Relaxed surfaces of WS4Cs2 (Pnma)

Miller indices refer to the conventional cell with roughly a = 9.9 Å, b = 7.1 Å, c = 12.6 Å. A slab's termination, or an adsorbate's site, needn't be the most stable one. Unless it was free, the lattice is the bulk crystal's, which may come from another functional.

A (001) slab (8 Cs, 16 S and 4 W atoms), relaxed in r2SCAN+rVV10:
28
Lattice="7.1286 0 0 0 9.9137 0 0 0 26.9223" pbc="T T F"
Cs 1.782 4.551 8.015
S 3.569 1.632 8.347
S 7.124 1.632 8.347
S 5.346 4.73 8.916
S 1.782 7.821 9.062
Cs 5.346 8.478 9.09
W 5.346 2.542 9.229
W 1.782 7.369 11.209
S 5.346 2.067 11.377
Cs 1.782 1.551 11.588
S 1.782 5.2 11.561
S 0.015 8.265 12.135
S 3.55 8.265 12.135
Cs 5.346 5.288 12.464
Cs 5.346 0.331 14.458
S 0.015 3.308 14.787
S 3.55 3.308 14.787
Cs 1.782 6.508 15.334
S 1.782 0.243 15.362
S 5.346 7.024 15.545
W 1.782 2.412 15.714
W 5.346 7.499 17.694
Cs 5.346 3.521 17.832
S 1.782 2.864 17.86
S 5.346 9.687 18.006
S 3.569 6.589 18.575
S 7.124 6.589 18.575
Cs 1.782 9.508 18.908

A (102) slab (16 Cs, 32 S and 8 W atoms), relaxed in r2SCAN+rVV10:
56
Lattice="7.1286 0 0 0 23.5108 0 0 0 27.5562" pbc="T T F"
Cs 1.782 1.166 8.331
S 5.346 1.686 8.464
S 1.782 13.817 8.706
Cs 5.346 14.697 9.272
Cs 5.346 4.952 9.484
S 1.782 10.354 9.706
S 1.782 4.312 10.158
Cs 5.346 10.078 10.338
W 1.782 12.438 10.395
S 3.568 17.547 10.394
S 7.125 17.547 10.394
W 5.346 0.876 10.525
S 3.579 23.154 10.84
S 7.113 23.154 10.84
S -0.001 7.204 11.386
S 3.565 7.204 11.386
W 1.782 5.964 11.625
S 0.003 12.782 11.641
S 3.561 12.782 11.641
W 5.346 17.843 11.629
Cs 1.782 20.201 11.705
S 5.346 2.512 11.998
S 5.346 19.839 12.541
Cs 1.782 1.903 12.855
Cs 1.782 15.766 13.004
S 5.346 16.295 13.198
Cs 1.782 9.693 13.425
S 1.782 5.189 13.671
S 5.346 9.961 13.885
Cs 5.346 5.457 14.131
S 1.782 22.366 14.359
Cs 5.346 22.895 14.553
Cs 5.346 13.247 14.701
S 1.782 18.822 15.015
S 1.782 12.639 15.559
S 3.567 2.368 15.915
S 7.126 2.368 15.915
W 5.346 9.186 15.931
Cs 5.346 18.46 15.852
W 1.782 20.818 15.927
S 0.001 7.946 16.171
S 3.564 7.946 16.171
S 0.015 15.507 16.717
S 3.549 15.507 16.717
W 1.782 14.274 17.031
W 5.346 2.713 17.162
Cs 1.782 5.072 17.218
S 0.004 21.114 17.163
S 3.56 21.114 17.163
S 5.346 10.838 17.398
S 5.346 4.796 17.851
Cs 1.782 10.198 18.073
Cs 1.782 0.454 18.284
S 5.346 1.333 18.85
S 1.782 13.464 19.093
Cs 5.346 13.984 19.225

A (210) slab (24 Cs, 48 S and 12 W atoms), relaxed in r2SCAN+rVV10:
84
Lattice="12.6345 0 0 0 17.3651 0 0 0 30.0676" pbc="T T F"
S 10.327 1.877 8.189
S 8.625 10.559 8.189
S 0.948 2.896 9.355
S 5.369 11.579 9.355
Cs 8.304 7.385 9.47
Cs 10.648 16.067 9.47
W 11.459 2.783 9.82
W 7.493 11.466 9.82
S 10.678 4.804 10.195
S 4.852 6.972 10.215
S 8.274 13.487 10.195
S 1.465 15.654 10.215
Cs 7.638 2.384 10.712
Cs 11.314 11.067 10.712
Cs 1.341 5.949 11.191
Cs 4.977 14.632 11.191
S 11.17 1.567 11.654
S 4.429 3.714 11.664
S 7.782 10.25 11.654
S 1.888 12.396 11.664
W 5.292 5.708 11.949
W 1.025 14.391 11.949
Cs 1.989 1.212 12.221
S 7.464 5.536 12.217
S 10.767 7.727 12.179
Cs 4.328 9.895 12.221
S 11.488 14.218 12.217
S 8.184 16.41 12.179
S 5.085 0.132 13.564
S 1.232 8.814 13.564
Cs 10.468 4.486 13.669
S 4.437 6.627 13.739
Cs 8.484 13.169 13.669
S 1.881 15.31 13.739
W 11.717 8.614 13.94
W 7.235 17.296 13.94
S 8.092 1.914 14.282
S 10.859 10.596 14.282
S 1.296 4.151 14.359
S 5.022 12.834 14.359
Cs 7.7 8.148 14.717
Cs 11.252 16.831 14.717
Cs 4.935 3.364 15.351
Cs 1.383 12.047 15.351
S 11.339 7.361 15.708
S 7.613 16.043 15.708
S 1.775 0.916 15.786
S 4.542 9.599 15.786
W 0.918 2.899 16.128
W 5.4 11.581 16.128
S 8.198 4.885 16.328
S 10.754 13.568 16.328
Cs 2.166 7.026 16.398
Cs 4.151 15.709 16.398
S 11.402 2.698 16.503
S 7.55 11.381 16.503
Cs 8.307 1.618 17.847
Cs 10.645 10.3 17.847
S 1.867 3.785 17.888
S 5.17 5.977 17.851
S 4.45 12.468 17.888
S 1.147 14.659 17.851
W 7.343 5.804 18.119
W 11.609 14.487 18.119
S 4.853 1.263 18.414
S 8.205 7.799 18.404
S 1.464 9.945 18.414
S 10.746 16.481 18.404
Cs 11.294 5.563 18.876
Cs 7.658 14.246 18.876
Cs 1.321 0.445 19.356
Cs 4.997 9.128 19.356
S 7.783 4.541 19.853
S 1.957 6.708 19.872
S 11.169 13.223 19.853
S 4.36 15.391 19.872
W 5.141 0.047 20.247
W 1.176 8.729 20.247
Cs 4.33 4.128 20.597
Cs 1.987 12.81 20.597
S 11.686 8.616 20.713
S 7.265 17.299 20.713
S 4.009 0.953 21.879
S 2.308 9.636 21.879

A (010) slab (16 Cs, 32 S and 8 W atoms), relaxed in r2SCAN+rVV10:
56
Lattice="9.9137 0 0 0 12.6345 0 0 0 30.615" pbc="T T F"
S 6.635 8.334 8.208
S 1.678 10.617 8.208
S 1.972 1.162 9.836
S 6.929 5.155 9.836
Cs 5.236 2.157 9.908
Cs 0.279 4.16 9.908
W 7.437 7.293 9.93
Cs 3.411 7.861 9.931
Cs 8.368 11.09 9.931
W 2.481 11.659 9.93
S 9.618 7.571 10.045
S 4.661 11.381 10.045
S 8.285 1.778 11.558
S 3.328 4.539 11.558
S 6.528 8.16 11.742
S 1.571 10.792 11.742
W 7.414 0.992 13.413
S 5.25 1.371 13.437
S 0.293 4.947 13.437
W 2.457 5.325 13.413
Cs 1.581 1.27 13.484
Cs 6.538 5.047 13.484
S 2.867 7.469 13.526
Cs 9.507 8.441 13.541
Cs 4.55 10.511 13.541
S 7.824 11.483 13.526
S 8.332 1.969 15.138
S 3.376 4.348 15.138
S 6.538 8.286 15.477
S 1.581 10.665 15.477
S 2.09 1.151 17.089
Cs 5.364 2.124 17.074
Cs 0.407 4.194 17.074
S 7.047 5.166 17.089
Cs 3.376 7.587 17.131
Cs 8.333 11.365 17.131
W 7.457 7.309 17.202
S 9.62 7.688 17.178
S 4.663 11.264 17.178
W 2.5 11.643 17.202
S 8.343 1.843 18.873
S 3.386 4.474 18.873
S 6.585 8.095 19.057
S 1.629 10.856 19.057
S 5.253 1.254 20.57
S 0.296 5.064 20.57
W 7.433 0.976 20.685
Cs 1.546 1.544 20.684
Cs 6.503 4.773 20.684
W 2.476 5.341 20.685
Cs 9.635 8.474 20.707
Cs 4.678 10.477 20.707
S 2.984 7.479 20.779
S 7.941 11.473 20.779
S 8.235 2.017 22.407
S 3.279 4.3 22.407

A (111) slab (16 Cs, 32 S and 8 W atoms), relaxed in r2SCAN+rVV10:
56
Lattice="12.2106 0 0 4.1617 13.897 0 0 0 26.7668" pbc="T T F"
S 11.966 4.055 7.993
Cs 3.113 3.543 8.402
Cs 12.828 7.583 8.421
S 15.135 10.448 9.017
S 11.604 11.037 9.076
Cs 16.27 13.845 9.248
S 3.503 0.448 9.674
S 6.968 10.874 9.999
Cs 6.948 0.494 10.086
W 11.485 3.927 10.133
S 3.398 6.463 10.191
W 13.418 10.873 10.3
S 9.761 2.631 10.465
S 5.704 3.704 10.55
S 6.897 7.064 10.705
S 11.059 5.929 10.92
W 7.377 12.699 11.103
S 0.998 3.072 11.205
W 5.234 5.752 11.179
Cs 9.604 9.134 11.402
S 13.779 12.727 11.417
S 13.158 9.223 11.723
Cs 4.542 9.594 12.284
S 9.152 12.48 12.385
S 5.64 13.15 12.367
Cs 13.657 5.993 13.209
Cs 8.539 4.987 13.338
S 7.559 1.478 13.413
Cs 3.946 2.244 13.428
S 4.926 5.753 13.353
Cs 11.039 1.238 13.557
S 11.006 7.978 14.4
S 7.495 8.648 14.381
Cs 12.105 11.534 14.482
S 15.699 11.905 15.044
S 2.868 8.401 15.35
Cs 7.043 11.994 15.365
W 7.251 1.48 15.587
S 11.487 4.16 15.562
W 9.269 8.43 15.663
S 1.426 1.302 15.846
S 5.589 0.167 16.061
S 6.781 3.527 16.217
S 2.724 4.6 16.301
W 3.228 10.255 16.467
S 9.087 0.768 16.576
W 1 3.305 16.634
Cs 5.537 6.737 16.681
S 9.678 10.255 16.768
S 8.982 6.783 17.093
Cs 12.587 7.283 17.519
S 5.043 10.091 17.691
S 13.722 10.68 17.75
Cs 16.03 13.545 18.346
Cs 9.372 3.688 18.365
S 12.729 3.177 18.774

A (102) slab (16 Cs, 32 S and 8 W atoms), relaxed in r2SCAN+rVV10 with the first 20 atoms held:
56
Lattice="7.1286 0 0 0 23.5108 0 0 0 26.78" pbc="T T F"
S 0.011 12.828 11.448
S 3.553 12.828 11.448
Cs 1.782 20.141 11.402
S 5.346 2.393 11.69
S 5.346 19.781 12.075
Cs 1.782 1.935 12.301
Cs 1.782 15.787 12.708
S 5.346 16.272 12.831
Cs 1.782 9.641 13.129
S 1.782 5.194 13.262
S 5.346 9.956 13.518
Cs 5.346 5.51 13.651
S 1.782 22.389 13.949
Cs 5.346 22.874 14.072
Cs 5.346 13.215 14.479
S 1.782 18.88 14.705
S 1.782 12.757 15.09
S 3.575 2.322 15.332
S 7.117 2.322 15.332
Cs 5.346 18.52 15.378
S 5.346 1.401 8.186
S 1.782 13.954 8.532
Cs 5.346 20.718 8.591
Cs 5.346 14.521 8.971
Cs 5.346 4.775 9.09
S 1.782 10.464 9.43
S 1.782 4.344 9.766
S 3.573 17.52 9.957
S 7.12 17.52 9.957
Cs 5.346 10.089 10.06
W 1.782 12.518 10.185
W 5.346 0.722 10.252
S 3.584 22.967 10.588
S 7.108 22.967 10.588
S 3.576 7.214 10.947
S 7.117 7.214 10.947
W 1.782 5.989 11.212
W 5.346 17.759 11.222
W 5.346 9.161 15.568
W 1.782 20.902 15.558
S 0.012 7.936 15.833
S 3.553 7.936 15.833
S 0.02 15.694 16.192
S 3.544 15.694 16.192
W 1.782 14.428 16.528
W 5.346 2.632 16.595
Cs 1.782 5.062 16.72
S 0.009 21.141 16.823
S 3.556 21.141 16.823
S 5.346 10.806 17.014
S 5.346 4.686 17.35
Cs 1.782 10.376 17.69
Cs 1.782 0.629 17.809
S 5.346 1.196 18.248
Cs 1.782 17.943 18.189
S 1.782 13.749 18.594

A (001) slab (16 Cs, 32 S and 8 W atoms), relaxed in r2SCAN+rVV10 with the first 28 atoms held:
56
Lattice="7.1286 0 0 0 9.9137 0 0 0 39.5567" pbc="T T F"
Cs 5.346 0.385 14.507
S 0.011 3.387 14.763
S 3.553 3.387 14.763
S 1.782 0.326 15.269
Cs 1.782 6.559 15.29
S 5.346 7.034 15.448
W 1.782 2.484 15.648
W 5.346 7.43 17.591
S 1.782 2.88 17.792
Cs 5.346 3.355 17.949
S 5.346 9.587 17.971
S 3.575 6.527 18.476
S 7.117 6.527 18.476
Cs 1.782 9.529 18.732
Cs 1.782 4.572 20.824
S 3.575 1.57 21.081
S 7.117 1.57 21.081
S 5.346 4.63 21.586
Cs 5.346 8.312 21.607
S 1.782 7.837 21.765
W 5.346 2.473 21.965
W 1.782 7.441 23.909
S 5.346 2.077 24.109
Cs 1.782 1.602 24.267
S 1.782 5.283 24.288
S 0.011 8.343 24.793
S 3.553 8.343 24.793
Cs 5.346 5.342 25.05
Cs 1.782 4.611 7.997
S 3.568 1.674 8.308
S 7.125 1.674 8.308
S 5.346 4.764 8.896
S 1.782 7.893 9.069
Cs 5.346 8.524 9.102
W 5.346 2.574 9.197
W 1.782 7.415 11.21
S 5.346 2.077 11.342
Cs 1.782 1.586 11.545
S 1.782 5.24 11.529
S 0.015 8.298 12.15
S 3.549 8.298 12.15
Cs 5.346 5.306 12.405
Cs 5.346 0.35 27.152
S 0.015 3.341 27.406
S 3.549 3.341 27.406
S 1.782 0.283 28.028
Cs 1.782 6.543 28.012
S 5.346 7.034 28.215
W 1.782 2.458 28.347
W 5.346 7.531 30.359
S 1.782 2.937 30.487
Cs 5.346 3.567 30.455
S 5.346 9.721 30.66
S 3.568 6.63 31.249
S 7.125 6.63 31.249
Cs 1.782 9.567 31.56
